Relaxed crystal structures

Ca3BiP (Pm-3m), relaxed in r2SCAN+rVV10:
{"group": "Pm-3m", "cell": {"a": 5.386}, "sites": [["Ca", "3c", 0, 0.5, 0.5], ["Bi", "1a", 0, 0, 0], ["P", "1b", 0.5, 0.5, 0.5]]}
